Relaxed structures from a DFT study of interstitial Al in Ge4Se3S (P-1)

They can include metastable forms and reference structures, such as a clean host or a free molecule. Learned potentials proposed many of the starting structures, and made any amorphous part.

A periodic cell (AlGe32S8Se24, charge +3), relaxed in r2SCAN+rVV10:
65
Lattice="-11.7588 0.0165 -0.0215 3.5389 -2.9523 -10.8487 -3.7098 -11.5476 0.0072" pbc="T T T"
Ge -3.888 -10.404 -10.534
Ge -1.286 -7.324 -10.475
Ge -5.842 -13.455 -9.545
Ge -11.801 -13.421 -9.543
Se -0.168 -10.833 -9.467
Ge -9.24 -10.543 -9.453
Ge -6.995 -7.574 -9.545
Ge 1.309 -4.762 -9.475
Se -6.079 -10.907 -9.307
Se -3.435 -8.194 -9.262
Se -9.474 -8.033 -9.264
Se -1.214 -5.086 -9.278
Ge -4.544 -4.841 -9.348
Se -8.339 -13.864 -9.218
Se -2.503 -13.762 -9.206
Se -7.078 -5.067 -9.19
Al -1.787 -9.594 -8.216
S -8.872 -10.916 -7.068
S -10.003 -5.151 -7.102
Se -6.554 -7.973 -6.99
Se -1.663 -2.217 -7.034
Se -7.632 -2.092 -7.038
S -4.095 -5.063 -6.921
Se -0.644 -8.041 -6.81
Ge -9.855 -7.576 -6.769
Ge -8.809 -13.32 -6.74
S -2.86 -10.903 -6.743
Ge -6.454 -10.536 -6.745
Ge -1.66 -4.771 -6.725
Ge -7.65 -4.654 -6.743
Ge 0.869 -1.863 -6.695
Ge -4.175 -7.38 -6.152
Ge -12.585 -10.313 -5.491
Ge -7.735 -7.125 -4.57
Ge -5.259 -4.084 -4.468
Ge -3.055 -1.211 -4.186
Ge -10.122 -9.815 -4.112
Ge -4.416 -9.793 -4.111
Ge -2.003 -6.864 -4.101
Ge -11.304 -3.937 -4.137
Ge -8.917 -1.194 -4.038
S -7.706 -9.467 -3.904
Se -5.314 -6.581 -3.877
Se -11.259 -6.488 -3.86
S -2.947 -3.642 -3.87
Se -10.119 -12.337 -3.794
Se -4.268 -12.311 -3.807
S -8.915 -3.6 -3.766
S -2.023 -9.299 -3.642
Se -8.392 -6.428 -1.805
Se -6.006 -3.573 -1.747
Se -3.502 -0.749 -1.657
Se -4.818 -9.485 -1.635
Se -10.677 -9.366 -1.643
Se -2.355 -6.476 -1.622
Se -11.818 -3.572 -1.625
Se -9.371 -0.732 -1.572
Ge -7.333 -9.779 -1.509
Ge -2.557 -3.943 -1.484
Ge -10.885 -6.833 -1.362
Ge -8.521 -3.908 -1.397
Ge -6.001 -1.037 -1.293
Ge -0.148 -1.049 -1.28
Ge -13.123 -9.787 -1.204
Ge -4.743 -7.038 -1.057

A periodic cell (AlGe32S8Se24, charge +1), relaxed in r2SCAN+rVV10:
65
Lattice="-11.7588 0.0165 -0.0215 3.5389 -2.9523 -10.8487 -3.7098 -11.5476 0.0072" pbc="T T T"
Ge -4.82 -4.547 -10.699
Ge -6.862 -7.774 -9.592
Ge -5.932 -13.52 -9.455
Ge -3.482 -10.58 -9.464
Ge -1.019 -7.706 -9.508
Se -6.933 -5.208 -9.54
Ge -11.78 -13.414 -9.428
Ge -9.306 -10.617 -9.369
Ge 1.48 -4.837 -9.415
Se -9.38 -8.071 -9.25
Se -1.083 -5.159 -9.294
Se -2.511 -13.837 -9.209
Se -6.014 -10.963 -9.198
Se -0.093 -10.91 -9.181
Se -3.539 -8.039 -9.242
Se -8.47 -13.965 -9.142
Al -5.584 -4.266 -7.708
S -3.03 -10.934 -7.085
Se -6.458 -7.935 -7.065
S -9.772 -5.144 -7.091
S -8.905 -10.782 -6.959
Se -0.597 -7.951 -7.008
Se -1.766 -2.272 -6.998
S -3.767 -5.344 -6.918
Ge -1.422 -4.818 -6.8
Se -7.79 -2.072 -6.817
Ge -2.97 -13.339 -6.736
Ge -6.49 -10.48 -6.702
Ge -0.649 -10.496 -6.712
Ge -3.912 -7.722 -6.724
Ge -9.793 -7.509 -6.746
Ge -9.066 -13.057 -6.137
Ge -7.462 -4.497 -6.05
Ge -12.809 -12.709 -4.39
Ge -10.23 -9.64 -4.156
Ge -7.89 -6.911 -4.225
Ge -4.4 -9.707 -4.12
Ge -2.058 -6.9 -4.146
Ge -5.415 -4.055 -4.108
Ge 0.314 -3.94 -4.11
Ge -3.131 -1.175 -4.115
Se -10.254 -12.229 -3.889
Se -11.291 -6.471 -3.863
Se -4.364 -12.281 -3.845
S -7.841 -9.369 -3.803
S -2.012 -9.307 -3.777
Se -5.37 -6.548 -3.812
S -3.061 -3.583 -3.779
S -9.088 -3.455 -3.746
Se -9.574 -0.509 -1.799
Se -10.795 -9.317 -1.654
Se -8.35 -6.425 -1.713
Se -11.896 -3.571 -1.652
Se -5.964 -3.606 -1.682
Se -4.893 -9.382 -1.608
Se -2.468 -6.463 -1.623
Se -3.513 -0.701 -1.633
Ge -7.42 -9.688 -1.424
Ge -13.333 -9.517 -1.433
Ge -10.854 -6.785 -1.368
Ge -8.486 -3.939 -1.447
Ge -2.638 -3.939 -1.378
Ge -5.975 -1.096 -1.389
Ge -4.955 -6.853 -1.28
Ge -0.301 -1.059 -1.329

A periodic cell (AlGe32S8Se24, charge +3), relaxed in r2SCAN+rVV10:
65
Lattice="-11.7588 0.0165 -0.0215 3.5389 -2.9523 -10.8487 -3.7098 -11.5476 0.0072" pbc="T T T"
Ge -9.495 -10.131 -10.5
Ge -0.421 -13.341 -10.395
Ge -6.961 -7.604 -9.578
Se -8.455 -13.7 -9.478
Ge -5.901 -13.371 -9.502
Ge -1.145 -7.673 -9.504
Ge -3.497 -10.519 -9.393
Ge 1.381 -4.824 -9.429
Ge -4.564 -4.724 -9.425
Se -9.474 -7.92 -9.329
Se -7.041 -5.067 -9.256
Se -2.603 -13.822 -9.248
Se 0.048 -11.016 -9.2
Se -6.018 -10.874 -9.21
Se -3.637 -7.985 -9.198
Se -1.156 -5.163 -9.188
Al -9.954 -12.345 -8.244
S -9.89 -5.18 -7.076
S -3.052 -10.898 -6.99
Se -6.578 -7.977 -7.04
Se -0.655 -7.989 -6.965
S -4.134 -5.048 -7.047
Se -1.813 -2.196 -7.003
S -8.872 -11.002 -6.791
Ge -9.845 -7.601 -6.755
Ge -7.493 -4.817 -6.759
Se -7.566 -2.211 -6.839
Ge -2.951 -13.341 -6.696
Ge -6.457 -10.552 -6.713
Ge -4.09 -7.471 -6.74
Ge -1.752 -4.716 -6.71
Ge -0.712 -10.493 -6.506
Ge -5.318 -1.692 -5.578
Ge -1.864 -7.089 -4.509
Ge -4.232 -9.865 -4.361
Ge -10.205 -9.695 -4.16
Ge -11.271 -3.976 -4.179
Ge -7.897 -6.925 -4.143
Ge -9.025 -1.195 -4.142
Ge -5.39 -4.009 -3.977
Ge -3.061 -1.207 -4.014
Se -4.252 -12.356 -3.855
S -1.877 -9.471 -3.912
Se -11.197 -6.532 -3.913
S -7.828 -9.343 -3.797
Se -5.37 -6.532 -3.78
S -8.901 -3.591 -3.788
S -3.01 -3.609 -3.709
Se -10.249 -12.222 -3.623
Se -10.708 -9.363 -1.679
Se -4.917 -9.329 -1.716
Se -2.524 -6.429 -1.719
Se -11.81 -3.618 -1.666
Se -9.388 -0.743 -1.659
Se -8.35 -6.461 -1.616
Se -3.475 -0.686 -1.554
Ge -13.193 -9.775 -1.48
Se -5.921 -3.645 -1.523
Ge -7.456 -9.689 -1.421
Ge -10.817 -6.856 -1.429
Ge -8.487 -3.914 -1.394
Ge -0.103 -1.137 -1.356
Ge -5.008 -6.809 -1.274
Ge -2.573 -3.887 -1.345
Ge -5.899 -1.16 -1.002

A periodic cell (AlGe32S8Se24, charge +1), relaxed in r2SCAN+rVV10:
65
Lattice="-11.7588 0.0165 -0.0215 3.5389 -2.9523 -10.8487 -3.7098 -11.5476 0.0072" pbc="T T T"
Ge -11.803 -13.384 -9.515
Ge -5.909 -13.408 -9.467
Ge -1.077 -7.667 -9.485
Ge -6.978 -7.61 -9.494
Ge -3.463 -10.55 -9.431
Ge -9.331 -10.493 -9.381
Ge 1.305 -4.8 -9.384
Se -2.54 -13.804 -9.206
Se -5.977 -10.891 -9.17
Se -0.097 -10.876 -9.191
Se -9.47 -7.964 -9.175
Se -3.588 -8.009 -9.232
Se -1.214 -5.143 -9.205
Se -7.171 -5.077 -9.077
Se -8.442 -13.607 -9.047
Al -4.867 -4.426 -8.908
S -3.007 -10.898 -7.047
S -8.925 -10.767 -6.978
Se -6.527 -7.973 -6.99
Se -0.674 -7.987 -6.971
S -4.023 -5.175 -6.964
S -10.078 -5.086 -6.998
Se -7.685 -2.151 -6.973
Se -1.74 -2.22 -6.971
Ge -2.949 -13.311 -6.738
Ge -6.51 -10.49 -6.661
Ge -0.628 -10.522 -6.713
Ge -4.005 -7.633 -6.727
Ge -9.934 -7.512 -6.666
Ge -1.599 -4.757 -6.699
Ge -7.727 -4.691 -6.555
Ge -8.864 -13.148 -6.548
Ge -9.041 -1.193 -4.441
Ge -5.298 -4.15 -4.305
Ge -10.276 -9.744 -4.128
Ge -4.422 -9.729 -4.055
Ge -7.849 -7.085 -4.12
Ge -2.005 -6.902 -4.054
Ge 0.388 -3.996 -4.081
Ge -3.115 -1.247 -4.103
Se -10.241 -12.325 -3.942
Se -5.293 -6.666 -3.866
S -8.973 -3.52 -3.875
Se -4.337 -12.301 -3.764
S -7.876 -9.513 -3.836
Se -11.217 -6.507 -3.771
S -2.96 -3.67 -3.812
S -2.038 -9.315 -3.715
Se -5.886 -3.852 -1.815
Se -9.58 -0.523 -1.818
Ge -5.931 -1.403 -1.664
Se -10.8 -9.452 -1.615
Se -4.979 -9.411 -1.575
Se -8.16 -6.871 -1.599
Se -2.432 -6.471 -1.568
Ge -8.452 -4.052 -1.573
Se -11.807 -3.579 -1.59
Se -3.594 -0.771 -1.596
Ge -7.545 -9.579 -1.419
Ge -13.33 -9.537 -1.368
Ge -2.59 -3.937 -1.396
Ge -10.668 -6.935 -1.272
Ge -4.949 -6.876 -1.315
Ge -0.286 -1.098 -1.268
Ge -8.02 -1.834 -0.456

A periodic cell (AlGe32S8Se24, charge +1), relaxed in r2SCAN+rVV10:
65
Lattice="-11.7588 0.0165 -0.0215 3.5389 -2.9523 -10.8487 -3.7098 -11.5476 0.0072" pbc="T T T"
Ge -1.317 -7.572 -9.817
Ge 1.248 -4.649 -9.679
Ge -11.751 -13.413 -9.595
Ge -5.872 -13.431 -9.54
Ge -3.495 -10.51 -9.495
Ge -6.954 -7.651 -9.526
Ge -4.538 -4.789 -9.481
Ge -9.33 -10.614 -9.442
Se -9.476 -8.051 -9.381
Se -8.373 -13.798 -9.272
Se -2.519 -13.7 -9.305
Se -0.081 -10.916 -9.262
Se -3.772 -7.97 -9.321
Se -7.058 -5.129 -9.291
Se -1.268 -5.056 -9.332
Se -5.99 -10.898 -9.244
Se -0.894 -7.954 -7.276
Al -10.375 -7.226 -7.35
S -10.044 -4.983 -7.288
S -8.886 -10.913 -7.07
S -3.016 -10.869 -7.111
S -4.111 -5.113 -7.099
Se -7.632 -2.218 -7.089
Se -6.639 -7.983 -7.019
Se -1.755 -2.194 -7.046
Ge -8.822 -13.34 -6.775
Ge -2.954 -13.272 -6.776
Ge -6.5 -10.529 -6.755
Ge -0.644 -10.464 -6.793
Ge -4.106 -7.538 -6.783
Ge -7.618 -4.757 -6.817
Ge -1.71 -4.753 -6.783
Ge -9.902 -7.644 -5.006
Ge -5.317 -4.077 -4.276
Ge -4.372 -9.73 -4.164
Ge -2.325 -6.856 -4.176
Ge 0.42 -3.817 -4.166
Ge -3.089 -1.166 -4.198
Ge -9.015 -1.121 -4.192
Ge -7.749 -7.067 -3.971
Se -10.194 -12.331 -3.862
Se -4.297 -12.274 -3.885
Ge -9.947 -9.815 -3.873
S -2.001 -9.279 -3.882
Se -5.022 -6.571 -3.904
S -2.995 -3.576 -3.865
S -8.956 -3.535 -3.866
S -7.629 -9.476 -3.669
Se -11.448 -6.347 -3.696
Se -5.979 -3.65 -1.754
Se -11.846 -3.534 -1.69
Se -3.53 -0.765 -1.655
Se -9.46 -0.612 -1.703
Se -4.767 -9.397 -1.631
Se -10.747 -9.339 -1.599
Se -8.367 -6.466 -1.607
Se -2.381 -6.455 -1.626
Ge -13.33 -9.628 -1.539
Ge -8.492 -3.908 -1.491
Ge -2.598 -3.912 -1.465
Ge -4.874 -6.843 -1.35
Ge -0.188 -1.021 -1.374
Ge -6.042 -1.136 -1.338
Ge -7.25 -9.801 -1.247
Ge -10.838 -6.82 -1.204

A periodic cell (AlGe72S18Se54, charge +3), relaxed in r2SCAN+rVV10:
145
Lattice="7.2487 8.5952 -10.8559 7.1351 8.7137 10.8612 10.3895 -8.62 10.8881" pbc="T T T"
S 5.485 6.422 -7.079
Ge 10.311 9.772 -6.763
Ge 7.86 6.839 -6.732
Ge 7.595 4.609 -4.15
Ge 10.022 7.584 -4.107
Ge 12.354 10.389 -4.107
Se 4.249 5.031 -3.877
Se 10.107 5.027 -3.857
S 12.413 7.96 -3.762
Se 9.066 10.758 -3.771
Se 4.717 2.144 -1.679
Se 10.589 2.145 -1.663
Se 12.906 5.11 -1.73
Se 7.142 5.02 -1.639
Se 9.535 7.894 -1.597
Se 11.969 10.804 -1.591
Ge 2.187 1.838 -1.486
Ge 13.973 1.769 -1.53
Ge 8.058 1.837 -1.424
Ge 4.634 4.671 -1.362
Ge 7.005 7.543 -1.379
Ge 12.744 7.669 -1.394
Ge 11.848 13.351 -1.377
Ge 10.379 4.657 -1.35
Ge 9.464 10.428 -1.257
Ge 13.976 4.038 0.335
Ge 16.561 7.128 0.383
Ge 11.938 1.026 1.351
Ge 17.745 1.05 1.364
Ge 6.029 1.058 1.364
Se 17.638 3.624 1.374
Ge 8.485 3.884 1.424
Ge 10.856 6.845 1.372
Ge 15.656 12.603 1.351
Se 11.753 3.568 1.516
Ge 13.263 9.666 1.476
Se 9.429 0.643 1.63
Se 3.518 0.701 1.62
Se 5.939 3.586 1.634
Se 14.416 6.263 1.601
Se 8.353 6.432 1.621
Se 16.622 9.397 1.565
Se 13.151 12.213 1.631
Se 15.259 0.742 1.65
Se 10.734 9.376 1.654
Se 15.54 15.147 1.65
Al 16.049 4.853 2.668
S 4.111 -2.215 3.801
S 10.008 -2.222 3.847
S 8.982 3.523 3.794
S 2.954 3.6 3.786
S 7.823 9.321 3.81
Se 16.073 12.214 3.85
Se 6.463 0.711 3.86
Se 12.37 0.75 3.861
Se 18.169 0.793 3.869
Se 11.193 6.486 3.882
S 13.686 9.382 3.859
Se 10.177 12.276 3.854
Ge 6.487 -1.831 4.112
Ge 9.005 1.104 4.104
S 14.936 3.552 4.128
Ge 5.361 3.943 4.111
Ge 11.384 3.928 4.062
Se 17.156 6.408 4.095
Ge 7.888 6.89 4.117
Ge 16.095 9.631 4.092
Ge 10.205 9.723 4.142
Ge 12.702 12.703 4.121
Ge 12.403 -1.81 4.157
Ge 14.933 1.061 4.153
Ge 13.547 7.088 4.669
Ge 16.995 4.121 5.42
Ge 6.319 -4.089 6.49
Ge 8.74 -1.09 6.601
Ge 12.122 -4.019 6.658
Ge 14.592 -1.051 6.723
Ge 10.981 1.804 6.718
Ge 7.598 4.727 6.691
Ge 9.842 7.529 6.694
Ge 18.242 10.509 6.706
Ge 12.397 10.598 6.688
Ge 13.369 4.709 6.809
Ge 15.818 7.639 6.816
Ge 16.952 1.693 6.878
Ge 19.428 4.685 6.869
Se 8.786 -3.61 6.986
S 11.072 -0.64 7.007
Se 7.644 2.181 7.009
S 9.985 5.12 7.042
Se 6.566 7.94 6.989
Se 12.403 8.001 6.955
S 20.651 10.84 6.988
S 16.979 -0.712 7.115
Se 13.512 2.191 7.058
S 21.792 5.076 7.122
Se 18.322 7.954 7.06
S 14.778 10.888 7.052
S 15.78 5.168 7.239
Se 9.24 -6.511 9.145
Se 11.706 -3.559 9.165
Se 14.035 -0.684 9.232
Se 8.052 -0.594 9.17
Se 10.555 2.244 9.212
Se 7.106 5.09 9.201
Se 9.495 8.008 9.188
Ge 11.541 -1.03 9.345
Se 16.458 2.16 9.329
Se 12.934 5.099 9.269
Se 18.866 5.072 9.325
Se 15.351 7.991 9.276
Se 21.233 7.966 9.251
Ge 10.388 4.789 9.429
Ge 9.235 -4.006 9.481
Ge 8.045 1.99 9.515
Ge 6.997 7.623 9.504
Ge 12.859 7.618 9.523
Ge 13.915 1.846 9.57
Ge 18.721 7.628 9.577
Ge 16.394 4.667 9.674
Ge 15.305 -1.771 12.211
Ge 20.162 3.997 12.243
Ge 12.967 -4.652 12.298
Ge 17.784 1.05 12.33
Ge 11.918 1.054 12.304
Ge 14.275 3.984 12.271
Ge 16.716 6.823 12.338
Ge 10.81 6.877 12.295
Ge 22.559 6.892 12.299
Se 12.773 -2.138 12.476
Se 15.246 0.761 12.529
Se 11.779 3.603 12.493
Se 17.648 3.603 12.525
Se 14.182 6.518 12.512
Se 20.043 6.535 12.529
Se 15.741 -2.132 14.714
S 12.318 0.67 14.676
Se 14.694 3.631 14.772
Ge 12.475 -1.769 14.979
Ge 14.705 1.052 15.021
Ge 11.327 4.068 14.964
Ge 17.235 4.057 15.023
Ge 16.919 1.864 17.507
Ge 14.444 -1.1 17.604
S 19.295 2.268 17.886

A periodic cell (AlGe72S18Se54, charge +1), relaxed in r2SCAN+rVV10:
145
Lattice="7.2487 8.5952 -10.8559 7.1351 8.7137 10.8612 10.3895 -8.62 10.8881" pbc="T T T"
S 5.497 6.413 -7.018
Ge 7.892 6.761 -6.721
Ge 10.32 9.729 -6.703
Ge 7.577 4.612 -4.094
Ge 10.027 7.591 -4.084
Ge 12.283 10.448 -4.053
Se 4.217 4.986 -3.811
Se 10.095 5.027 -3.849
S 12.4 8.004 -3.797
Se 9.421 10.751 -3.831
S 6.745 7.84 -3.621
Se 4.71 2.138 -1.617
Se 10.577 2.153 -1.646
Se 7.169 4.982 -1.564
Se 12.999 5.078 -1.634
Se 9.62 7.902 -1.556
Se 12.07 10.841 -1.513
Ge 8.058 1.814 -1.424
Ge 13.923 1.829 -1.428
Ge 2.179 1.858 -1.418
Ge 12.855 7.632 -1.434
Ge 11.832 13.39 -1.386
Ge 4.652 4.648 -1.271
Ge 10.488 4.694 -1.349
Ge 9.553 10.465 -1.312
Ge 7.139 7.509 -1.216
Ge 11.724 1.111 1.149
Ge 14.273 4.061 1.263
Ge 17.861 1.042 1.429
Ge 5.998 1.058 1.355
Ge 8.467 3.922 1.433
Ge 16.729 6.839 1.364
Ge 10.855 6.851 1.365
Ge 15.639 12.605 1.37
Ge 13.283 9.723 1.458
Se 15.318 0.646 1.551
Se 3.477 0.699 1.65
Se 9.255 0.704 1.569
Se 11.753 3.654 1.57
Se 14.19 6.571 1.594
Se 5.936 3.594 1.652
Se 17.728 3.57 1.655
Se 8.343 6.469 1.658
Se 10.76 9.386 1.67
Se 16.658 9.358 1.667
Se 13.131 12.269 1.673
Se 15.543 15.136 1.652
Al 14.392 1.442 3.582
Se 12.109 0.738 3.674
S 14.715 3.689 3.66
S 4.123 -2.215 3.816
S 10.007 -2.211 3.796
S 3.033 3.56 3.817
S 8.895 3.568 3.801
S 7.848 9.347 3.834
S 13.728 9.352 3.832
Se 6.399 0.722 3.855
Se 18.168 0.696 3.937
Se 5.38 6.491 3.896
Se 11.251 6.506 3.868
Se 17.131 6.46 3.867
Se 16.051 12.258 3.875
Ge 6.498 -1.822 4.148
Ge 12.373 -1.806 4.109
Ge 8.921 1.139 4.092
Ge 11.285 3.943 4.092
Ge 17.149 3.913 4.121
Ge 13.778 6.929 4.108
Ge 18.574 12.673 4.149
Ge 5.429 3.926 4.155
Ge 7.906 6.921 4.161
Ge 19.667 6.872 4.163
Ge 10.232 9.733 4.162
Ge 16.116 9.711 4.162
Ge 12.69 12.698 4.161
Ge 14.87 1.02 5.924
Ge 6.188 -3.984 6.727
Ge 8.625 -1.013 6.728
Ge 19.473 4.636 6.741
Ge 7.609 4.755 6.749
Ge 13.448 4.923 6.749
Ge 9.914 7.579 6.747
Ge 15.808 7.556 6.728
Ge 12.391 10.534 6.74
Ge 18.263 10.499 6.72
Ge 12.043 -3.975 6.767
Ge 10.734 1.814 6.761
Ge 17.04 1.654 6.942
Se 8.713 -3.559 7.014
Se 7.694 2.224 7.024
Se 18.324 7.949 7.008
Se 12.438 7.979 7.034
Ge 14.811 -1.128 7.083
S 11.018 -0.59 7.053
S 15.836 5.113 7.055
S 21.807 5.139 7.119
S 9.996 5.16 7.077
S 14.767 10.896 7.064
S 20.639 10.901 7.06
Se 13.282 2.317 7.214
Se 9.201 -6.422 9.241
Se 8.137 -0.644 9.222
Se 18.82 5.044 9.214
Se 7.092 5.139 9.244
Se 12.936 5.119 9.239
Se 9.478 8.039 9.241
Se 15.367 7.984 9.227
Se 21.227 7.997 9.25
Se 11.61 -3.506 9.251
Se 16.401 2.19 9.325
Se 10.55 2.262 9.271
Ge 11.428 -0.975 9.419
Se 14.028 -0.67 9.366
Ge 10.398 4.804 9.448
Ge 16.298 4.765 9.431
Ge 9.094 -3.891 9.52
Ge 8.026 1.896 9.521
Ge 18.725 7.581 9.506
Ge 6.971 7.67 9.52
Ge 12.862 7.656 9.549
Ge 13.933 1.855 9.741
Ge 20.161 3.978 12.24
Ge 13.007 -4.697 12.331
Ge 15.38 -1.803 12.29
Ge 11.932 1.075 12.346
Ge 17.817 1.074 12.349
Ge 14.281 3.979 12.257
Ge 10.813 6.874 12.308
Ge 16.673 6.863 12.282
Ge 22.593 6.786 12.357
Se 12.859 -2.156 12.527
Se 11.772 3.618 12.517
Se 17.65 3.62 12.516
Se 14.168 6.506 12.514
Se 20.068 6.511 12.504
Se 15.289 0.736 12.562
S 12.369 0.711 14.707
Se 14.688 3.65 14.748
Se 20.555 3.669 14.758
Ge 17.217 4.077 14.999
Ge 14.755 1.097 15.05
Ge 14.435 -1.043 17.626
Ge 16.87 1.938 17.62
Se 16.951 -0.607 17.908
S 19.259 2.332 17.959

A periodic cell (AlGe72S18Se54, charge +3), relaxed in r2SCAN+rVV10:
145
Lattice="7.2487 8.5952 -10.8559 7.1351 8.7137 10.8612 10.3895 -8.62 10.8881" pbc="T T T"
S 5.528 6.42 -7.058
Se 7.909 9.301 -6.801
Ge 7.941 6.715 -6.743
Ge 10.193 9.832 -5.534
Ge 7.575 4.634 -4.116
Ge 13.436 4.626 -4.071
Ge 10.086 7.538 -3.931
Ge 12.43 10.349 -3.93
Se 10.108 5.022 -3.791
S 12.46 7.933 -3.651
Se 4.756 2.17 -1.734
Se 10.59 2.135 -1.635
Se 13.026 5.029 -1.557
Se 7.106 5.098 -1.6
Ge 2.265 1.78 -1.487
Ge 4.648 4.68 -1.471
Se 9.507 7.901 -1.504
Se 11.966 10.851 -1.499
Ge 8.063 1.825 -1.427
Ge 13.815 1.802 -1.393
Ge 6.933 7.649 -1.381
Ge 11.74 13.42 -1.382
Ge 10.517 4.649 -1.269
Ge 12.912 7.566 -1.283
Ge 9.509 10.403 -1.074
Ge 17.424 1.056 0.433
Se 3.485 0.762 1.338
Ge 11.898 1.045 1.377
Ge 6.028 1.128 1.369
Ge 8.415 3.941 1.439
Ge 14.329 3.946 1.437
Ge 10.838 6.816 1.39
Ge 16.7 6.835 1.379
Ge 15.615 12.629 1.361
Ge 13.291 9.7 1.472
Se 15.207 0.63 1.553
Se 8.318 6.48 1.641
Se 13.112 12.243 1.649
Se 15.516 15.189 1.629
Se 9.383 0.692 1.686
Se 17.915 3.431 1.664
Se 5.869 3.634 1.663
Se 11.827 3.585 1.681
Se 14.191 6.482 1.662
Se 10.763 9.357 1.683
Se 16.637 9.36 1.682
Al 2.005 2.092 2.636
S 9.996 -2.211 3.845
S 4.062 -2.128 3.839
S 8.874 3.576 3.806
S 14.799 3.558 3.79
S 7.841 9.333 3.845
S 13.714 9.351 3.84
Se 12.382 0.698 3.86
Se 6.342 0.758 3.869
Se 5.342 6.47 3.859
Se 11.241 6.485 3.889
Se 17.135 6.474 3.861
Se 10.173 12.257 3.902
Se 16.026 12.292 3.874
Ge 6.456 -1.79 4.15
Ge 14.932 1.126 4.076
S 3.059 3.462 4.085
Ge 7.874 6.886 4.126
Ge 12.714 12.701 4.131
Ge 18.538 12.743 4.148
Ge 12.387 -1.843 4.152
Ge 8.889 1.154 4.154
Ge 5.481 3.894 4.156
Ge 11.27 3.933 4.168
Ge 17.127 3.967 4.219
Ge 13.765 6.917 4.17
Ge 10.229 9.696 4.172
Ge 16.09 9.742 4.182
Ge 12.154 -4.067 6.565
Ge 12.427 10.521 6.629
Ge 14.541 -0.98 6.733
Ge 11.002 1.798 6.734
Ge 7.591 4.753 6.735
Ge 13.467 4.758 6.721
Ge 9.933 7.537 6.65
Ge 15.793 7.573 6.748
Ge 18.268 10.514 6.731
Ge 8.661 -1.013 6.754
Ge 16.787 1.783 6.821
Ge 19.332 4.848 6.815
Ge 21.636 7.564 6.762
Se 14.619 -3.554 6.982
Se 13.531 2.212 7.02
Se 12.443 7.979 6.989
Se 18.317 7.963 7.027
Se 8.719 -3.569 7.088
S 11.048 -0.63 7.066
S 16.922 -0.625 7.131
Se 7.663 2.2 7.093
S 9.962 5.12 7.061
S 15.859 5.136 7.052
S 21.714 5.138 7.133
S 14.791 10.929 7.054
S 20.647 10.907 7.104
Se 19.308 2.276 7.269
Se 9.138 -6.383 9.215
Se 11.553 -3.445 9.177
Se 14.012 -0.648 9.208
Se 10.594 2.244 9.246
Se 7.032 5.125 9.244
Se 12.937 5.12 9.209
Se 9.483 7.974 9.163
Se 15.345 8.009 9.241
Se 21.217 7.996 9.25
Se 8.182 -0.685 9.268
Se 16.426 2.258 9.294
Se 18.79 5.108 9.287
Ge 11.484 -0.848 9.434
Ge 10.422 4.785 9.439
Ge 16.251 4.802 9.436
Ge 6.997 7.622 9.404
Ge 13.916 1.895 9.535
Ge 18.702 7.64 9.544
Ge 12.836 7.652 9.497
Ge 9.033 -3.818 9.588
Ge 8.113 1.851 9.611
Ge 12.879 -4.249 11.229
Ge 15.415 -1.754 12.249
Ge 11.909 1.123 12.306
Ge 14.249 4.028 12.256
Ge 20.127 3.982 12.293
Ge 22.576 6.798 12.326
Ge 10.777 6.884 12.326
Ge 16.671 6.871 12.34
Se 12.876 -2.007 12.361
Ge 17.802 1.097 12.374
Se 15.295 0.768 12.548
Se 17.628 3.632 12.54
Se 11.739 3.673 12.518
Se 20.053 6.5 12.542
Se 14.146 6.56 12.542
S 12.375 0.671 14.673
Se 14.662 3.658 14.757
Ge 12.429 -1.776 14.923
Ge 14.741 1.093 15.018
Ge 17.175 4.082 14.999
Ge 16.96 1.88 17.497
Se 16.933 -0.637 17.847
S 19.309 2.256 17.894

A periodic cell (AlGe32S8Se24, charge +3), relaxed in r2SCAN+rVV10:
65
Lattice="-11.7588 0.0165 -0.0215 3.5389 -2.9523 -10.8487 -3.7098 -11.5476 0.0072" pbc="T T T"
Ge -3.642 -10.377 -10.746
Ge -7.119 -7.503 -9.954
Ge -5.784 -13.532 -9.532
Ge -11.747 -13.389 -9.523
Se -5.846 -10.941 -9.494
Se -3.518 -8.12 -9.481
Ge -0.982 -7.659 -9.532
Ge 1.313 -4.699 -9.455
Ge -9.295 -10.547 -9.38
Ge -4.504 -4.832 -9.382
Se -9.491 -8.008 -9.264
Se -8.3 -13.823 -9.221
Se -2.501 -13.692 -9.209
Se -0.097 -10.878 -9.187
Se -7.043 -5.089 -9.245
Se -1.191 -5.119 -9.212
Al -4.575 -9.624 -7.953
Se -6.318 -8.166 -7.089
S -9.983 -5.059 -7.098
S -8.979 -10.936 -6.958
Se -0.675 -7.931 -7.014
Se -7.606 -2.231 -7.031
Se -1.741 -2.142 -7.024
S -4.053 -5.035 -6.948
S -3.055 -10.818 -6.792
Ge -9.909 -7.46 -6.792
Ge -7.599 -4.747 -6.771
Ge -2.971 -13.295 -6.711
Ge -0.588 -10.433 -6.687
Ge -1.654 -4.689 -6.702
Ge -5.098 -1.821 -6.73
Ge -6.881 -10.453 -5.876
Ge -4.077 -7.216 -5.948
Ge -7.863 -6.968 -4.412
Ge -4.182 -9.88 -4.205
Ge -10.374 -9.759 -4.176
Ge -11.298 -3.929 -4.158
Ge -5.401 -3.854 -4.176
Ge -8.997 -1.109 -4.153
Ge -1.922 -6.993 -4.071
Ge -3.016 -1.245 -4.09
S -7.881 -9.362 -3.907
Se -11.201 -6.497 -3.92
Se -5.384 -6.453 -3.872
S -8.929 -3.545 -3.857
Se -4.227 -12.385 -3.761
Se -10.189 -12.253 -3.824
S -1.842 -9.392 -3.767
S -3.007 -3.632 -3.773
Se -8.389 -6.38 -1.896
Se -4.744 -9.46 -1.689
Se -10.683 -9.362 -1.669
Se -5.962 -3.58 -1.679
Se -2.335 -6.512 -1.591
Se -11.816 -3.595 -1.586
Se -3.511 -0.762 -1.62
Se -9.384 -0.69 -1.622
Ge -7.22 -9.827 -1.455
Ge -8.476 -3.803 -1.506
Ge -13.202 -9.712 -1.366
Ge -10.877 -6.856 -1.408
Ge -2.585 -3.962 -1.363
Ge -4.775 -6.99 -1.325
Ge -6.043 -1.052 -1.32
Ge -0.113 -1.053 -1.218
